Relaxed crystal structures

Ag2ZnSiTeS3 (Cm), relaxed in r2SCAN:
{"group": "Cm", "cell": {"a": 7.859, "b": 7.543, "c": 7.258, "beta": 122.37}, "sites": [["Ag", "4b", 0, 0.2042, 0], ["Zn", "2a", 0.489, 0, 0.4694], ["Si", "2a", 0.9679, 0, 0.4671], ["Te", "2a", 0.345, 0, 0.7248], ["S", "2a", 0.8432, 0, 0.6651], ["S", "4b", 0.3776, 0.2687, 0.2603]]}

Cu2ZnSiTeSe3 (Cm), relaxed in r2SCAN:
{"group": "Cm", "cell": {"a": 8.013, "b": 7.932, "c": 6.887, "beta": 124.97}, "sites": [["Cu", "4b", 0, 0.2351, 0], ["Zn", "2a", 0.4956, 0, 0.4789], ["Si", "2a", 0.9778, 0, 0.4797], ["Te", "2a", 0.3613, 0, 0.7488], ["Se", "2a", 0.8729, 0, 0.7303], ["Se", "4b", 0.3648, 0.264, 0.2343]]}

Ag2ZnSiS4 (I-42m), relaxed in r2SCAN:
{"group": "I-42m", "cell": {"a": 5.254, "c": 12.032}, "sites": [["Ag", "4d", 0, 0.5, 0.25], ["Zn", "2a", 0, 0, 0], ["Si", "2b", 0, 0, 0.5], ["S", "8i", 0.2678, 0.2678, 0.1056]]}
